Relaxed surfaces of PdSr4 (Cmmm)

Miller indices refer to the conventional cell with roughly a = 12.2 Å, b = 8.6 Å, c = 4.4 Å. A slab's termination, or an adsorbate's site, needn't be the most stable one. Unless it was free, the lattice is the bulk crystal's, which may come from another functional.

A (110) slab (2 Pd and 8 Sr atoms), relaxed in r2SCAN+rVV10:
10
Lattice="4.4004 0 0 0 7.3591 0 0 0 25.932" pbc="T T F"
Sr 2.2 3.453 7.841
Sr 0 7.194 7.753
Pd 0 2.249 9.451
Sr 2.2 1.032 11.122
Sr 0 4.657 11.236
Sr 0 2.073 14.696
Sr 2.2 5.697 14.81
Pd 0 4.481 16.481
Sr 2.2 3.277 18.091
Sr 0 6.894 18.179

A (111) slab (3 Pd and 12 Sr atoms), relaxed in r2SCAN+rVV10:
15
Lattice="7.3591 0 0 2.2432 8.2757 0 0 0 24.8042" pbc="T T F"
Sr 2.362 3.834 7.829
Sr 3.36 8.086 7.847
Pd 7.353 2.358 8.703
Sr 4.936 0.901 9.653
Sr 6.146 4.971 9.657
Sr 1.214 2.1 11.414
Sr 2.424 6.151 11.482
Pd 7.359 4.679 12.402
Sr 4.935 3.208 13.322
Sr 6.145 7.259 13.39
Sr 1.213 4.388 15.147
Sr 0.18 0.182 15.151
Pd 7.365 7.001 16.101
Sr 3.999 1.273 16.957
Sr 4.997 5.525 16.976

A (210) slab (5 Pd and 20 Sr atoms), relaxed in r2SCAN+rVV10:
25
Lattice="4.4004 0 0 0 21.0361 0 0 0 30.1377" pbc="T T F"
Sr 0 4.6 8.005
Sr 2.2 8.083 9.05
Sr 0 11.769 10.132
Pd 0 6.469 10.25
Sr 2.2 15.261 11.342
Sr 2.2 4.873 11.541
Pd 0 13.577 12.463
Sr 0 18.928 12.597
Sr 0 8.296 12.657
Sr 2.2 11.921 13.712
Sr 2.2 1.264 13.962
Sr 0 15.321 14.897
Pd 0 20.596 15.069
Sr 0 4.834 15.241
Sr 2.2 18.891 16.176
Sr 2.2 8.235 16.426
Sr 0 1.227 17.541
Sr 0 11.859 17.481
Pd 0 6.578 17.675
Sr 2.2 15.282 18.596
Sr 2.2 4.894 18.796
Pd 0 13.687 19.888
Sr 0 8.386 20.005
Sr 2.2 12.072 21.088
Sr 0 15.555 22.133

A (120) slab (6 Pd and 24 Sr atoms), relaxed in r2SCAN+rVV10 with the first 12 atoms held:
30
Lattice="4.4004 0 0 0 25.3104 0 0 0 29.4742" pbc="T T F"
Sr 0 5.386 12.694
Sr 0 18.071 12.705
Sr 2.2 14.555 13.623
Pd 0 8.193 13.718
Sr 2.2 1.83 13.814
Sr 0 11 14.743
Sr 0 23.625 14.732
Sr 2.2 7.484 15.661
Pd 0 1.121 15.756
Sr 2.2 20.069 15.851
Sr 0 3.928 16.78
Sr 0 16.554 16.77
Sr 2.2 23.176 7.737
Sr 0 19.697 8.677
Pd 0 22.519 9.595
Sr 2.2 16.017 9.792
Sr 0 0 10.64
Sr 0 12.492 10.704
Sr 2.2 21.775 11.537
Pd 0 15.268 11.67
Sr 2.2 8.918 11.84
Sr 2.2 0.396 17.634
Pd 0 19.356 17.804
Sr 2.2 12.849 17.937
Sr 0 9.314 18.834
Sr 0 22.133 18.771
Sr 2.2 18.608 19.682
Pd 0 12.106 19.879
Sr 0 14.928 20.797
Sr 2.2 11.449 21.738

A (331) slab (5 Pd and 20 Sr atoms), relaxed in r2SCAN+rVV10:
25
Lattice="7.3591 0 0 2.2432 14.9463 0 0 0 26.7657" pbc="T T F"
Sr 2.398 12.37 7.811
Sr 6.168 14.301 8.865
Pd 7.381 11.58 9.286
Sr 7.534 1.389 9.76
Sr 8.523 8.918 9.771
Sr 3.925 3.347 10.852
Sr 4.967 10.786 10.85
Pd 5.126 0.618 11.278
Sr 8.587 12.8 11.724
Sr 7.527 5.308 11.904
Sr 4.937 14.739 12.832
Sr 3.912 7.208 12.964
Pd 5.116 4.486 13.383
Sr 6.32 1.765 13.802
Sr 7.538 9.18 13.934
Sr 2.705 3.664 14.861
Sr 3.888 11.119 15.041
Pd 5.106 8.354 15.488
Sr 6.307 5.625 15.913
Sr 7.508 13.133 15.915
Sr 1.709 0.054 16.994
Sr 2.698 7.584 17.005
Pd 5.094 12.339 17.48
Sr 6.307 9.618 17.9
Sr 2.717 11.549 18.954

A (310) slab (3 Pd and 12 Sr atoms), relaxed in r2SCAN+rVV10:
15
Lattice="4.4004 0 0 0 14.3091 0 0 0 28.045" pbc="T T F"
Sr 0 3.424 7.791
Sr 2.2 6.624 9.521
Pd 0 4.785 10.363
Sr 2.2 2.967 11.333
Sr 0 10.067 11.333
Sr 0 6.133 13.056
Sr 2.2 13.218 13.184
Pd 0 11.354 14.023
Sr 2.2 9.49 14.861
Sr 0 2.267 14.989
Sr 2.2 5.433 16.712
Sr 0 12.642 16.712
Pd 0 3.614 17.682
Sr 2.2 1.776 18.524
Sr 0 4.975 20.254

A (510) slab (5 Pd and 20 Sr atoms), relaxed in r2SCAN+rVV10:
25
Lattice="4.4004 0 0 0 22.4931 0 0 0 30.3358" pbc="T T F"
Sr 0 2.118 7.745
Sr 2.2 4.971 9.991
Sr 0 16.455 9.989
Pd 0 3.015 10.513
Sr 2.2 1.059 11.158
Sr 0 8.048 12.312
Sr 2.2 19.222 12.298
Pd 0 17.224 12.792
Sr 0 3.88 13.404
Sr 2.2 15.253 13.391
Sr 2.2 10.879 14.637
Sr 0 22.238 14.644
Pd 0 8.897 15.168
Sr 2.2 6.915 15.699
Sr 0 18.049 15.692
Sr 2.2 2.541 16.945
Sr 0 13.914 16.932
Pd 0 0.57 17.543
Sr 0 9.745 18.024
Sr 2.2 21.065 18.038
Sr 2.2 16.735 19.178
Pd 0 14.779 19.823
Sr 0 1.339 20.347
Sr 2.2 12.823 20.345
Sr 0 15.675 22.591

A (130) slab (4 Pd and 16 Sr atoms), relaxed in r2SCAN+rVV10 with the first 10 atoms held:
20
Lattice="4.4004 0 0 0 18.3525 0 0 0 27.8496" pbc="T T F"
Sr 2.2 15.812 11.718
Sr 0 6.597 11.813
Pd 0 9.5 12.52
Sr 0 12.403 13.226
Sr 2.2 3.187 13.321
Sr 2.2 9.011 14.529
Sr 0 18.148 14.624
Pd 0 2.698 15.33
Sr 0 5.602 16.036
Sr 2.2 14.739 16.131
Sr 2.2 16.841 7.785
Sr 0 13.494 9.039
Pd 0 16.379 9.709
Sr 0 0.912 10.432
Sr 2.2 10.028 10.571
Sr 2.2 2.17 17.278
Sr 0 11.286 17.418
Pd 0 14.172 18.141
Sr 0 17.057 18.811
Sr 2.2 13.71 20.065

A (201) slab (3 Pd and 12 Sr atoms), relaxed in r2SCAN+rVV10 with the first 5 atoms held:
15
Lattice="8.5744 0 0 -4.1835 7.4845 0 0 0 24.2512" pbc="T T F"
Sr 1.882 1.529 11.246
Sr 3.975 5.096 11.246
Sr -0.272 5.19 11.237
Sr 6.129 1.434 11.256
Pd 1.8 3.974 13.014
Sr 4.033 0.188 7.802
Sr 8.31 0.155 7.794
Sr 1.936 3.895 7.782
Sr 6.195 3.872 7.802
Pd 4.059 2.649 9.427
Sr 3.872 2.758 14.734
Sr -2.523 6.51 14.705
Sr -0.404 2.934 14.766
Sr 1.633 6.406 14.766
Pd -0.556 5.356 16.343

A (421) slab (5 Pd and 20 Sr atoms), relaxed in r2SCAN+rVV10 with the first 10 atoms held:
25
Lattice="8.5744 0 0 0.1257 12.3586 0 0 0 26.1322" pbc="T T F"
Sr 2.508 0.177 11.945
Sr 6.836 0.105 12.007
Pd 2.591 3.194 11.995
Sr 2.674 6.212 12.045
Sr 6.921 6.284 11.984
Sr 0.52 3.215 14.148
Sr 4.767 3.287 14.087
Pd 4.849 6.305 14.137
Sr 0.605 9.395 14.126
Sr 4.932 9.323 14.187
Pd 6.67 9.476 7.814
Sr 2.604 12.339 7.799
Sr 6.891 12.311 7.848
Sr 0.292 9.407 9.739
Pd 0.38 0.072 9.836
Sr 4.717 9.261 9.818
Sr 0.438 3.077 9.91
Sr 4.651 3.235 9.855
Sr 7.011 6.436 16.219
Sr 6.987 0.104 16.293
Sr 2.701 0.219 16.259
Sr 2.801 6.217 16.293
Pd 7.107 9.482 16.31
Sr 0.675 9.45 18.269
Sr 4.988 9.454 18.32
